Relaxed structures from a DFT study of the aqueous cleavage of the Si-O bond of Si(OH)3-OH by HF2⁻ with NH4⁺; 3 further explicit waters, its parts already together

They can include metastable forms and fragments. Learned potentials proposed many of the starting structures.

The reactants' complex (2 F, 15 H, 1 N, 7 O and 1 Si atoms, singlet), relaxed in B3LYP-D4 in a continuum of water:
26
pbc="F F F"
O -0.059 -3.28 -1.442
Si 0.22 -1.811 -0.77
O -0.221 -0.571 -1.75
O -0.556 -1.669 0.671
O 1.832 -1.795 -0.578
F -2.443 0.172 0.944
F -1.048 1.891 1.547
N 0.769 1.897 -0.611
O 2.762 0.379 0.758
O 0.799 0.019 2.584
O -2.809 0.094 -1.706
H -0.976 -3.553 -1.591
H -1.188 -0.331 -1.822
H -1.313 -1.035 0.754
H 2.251 -1.025 -0.115
H -1.739 1.088 1.264
H 0.407 1.134 -1.216
H 0.919 2.752 -1.156
H 0.083 2.064 0.15
H 1.66 1.572 -0.188
H 3.673 0.46 1.078
H 2.181 0.29 1.56
H 0.214 0.776 2.382
H 0.398 -0.711 2.068
H -2.822 0.225 -0.729
H -2.995 0.966 -2.086

The products' complex (2 F, 15 H, 1 N, 7 O and 1 Si atoms, singlet), relaxed in B3LYP-D4 in a continuum of water:
26
pbc="F F F"
O -1.823 0.435 1.459
Si -0.715 1.613 1.551
O 0.775 1.058 1.885
O -0.666 2.631 0.29
O 0.081 1.542 -2.047
F -1.219 2.541 2.77
F 1.043 -2.231 0.111
N 2.078 0.102 -0.601
O -1.407 -1.625 -0.174
O 1.159 -1.453 2.58
O -1.807 -0.311 -2.525
H -1.675 -0.351 0.86
H 0.885 0.124 2.237
H -0.392 2.279 -0.6
H 0.217 2.127 -2.808
H -0.619 0.887 -2.317
H 1.454 0.589 -1.276
H 1.708 -0.87 -0.395
H 2.058 0.635 0.28
H 3.033 0.059 -0.969
H -1.954 -2.402 0.017
H -0.446 -1.922 -0.075
H 0.423 -1.85 3.069
H 1.107 -1.84 1.659
H -1.69 -0.866 -1.713
H -1.609 -0.902 -3.268

An intermediate (2 F, 15 H, 1 N, 7 O and 1 Si atoms, singlet), relaxed in B3LYP-D4 in a continuum of water:
26
pbc="F F F"
O 1.653 2.934 0.235
Si 0.556 1.725 0.618
O 1.002 0.34 1.488
O -1.057 1.892 0.147
O 0.934 0.872 -0.864
F 0.192 2.521 2.131
F -1.215 -2.331 -1.113
N -2.304 0.085 -1.568
O 2.414 -1.918 0.864
O 1.066 -1.587 -1.353
O -1.122 -1.662 1.511
H 1.682 3.647 0.888
H 0.971 0.484 2.445
H -1.619 2.336 0.799
H 0.918 1.42 -1.66
H 0.076 -1.964 -1.26
H -1.844 0.769 -0.919
H -2.139 0.372 -2.538
H -1.913 -0.881 -1.415
H -3.315 0.077 -1.397
H 1.968 -1.096 1.185
H 2.111 -2.622 1.458
H 1.597 -1.901 -0.555
H 0.995 -0.557 -1.191
H -0.408 -0.996 1.487
H -1.199 -1.96 0.577

An intermediate (2 F, 15 H, 1 N, 7 O and 1 Si atoms, singlet), relaxed in B3LYP-D4 in a continuum of water:
26
pbc="F F F"
O -3.424 1.052 0.319
Si -1.945 0.507 -0.22
O -0.618 1.492 -0.103
O -1.683 -1.085 -0.666
O -1.745 -0.124 1.564
F -2.242 1.004 -1.819
F 0.247 -1.139 2.51
N 0.94 -2.084 0.098
O 1.117 1.6 -2.209
O 2.708 0.028 -0.658
O 1.438 1.08 1.641
H -3.935 1.52 -0.356
H 0.037 1.368 0.632
H -1.755 -1.224 -1.622
H -0.881 -0.576 1.966
H -2.103 0.474 2.239
H 0.794 -1.88 1.116
H 1.215 -3.059 -0.05
H 0.037 -1.886 -0.369
H 1.669 -1.438 -0.27
H 0.723 1.155 -2.974
H 0.407 1.602 -1.519
H 3.639 0.014 -0.925
H 2.233 0.585 -1.326
H 2.025 0.752 0.926
H 1.101 0.26 2.075
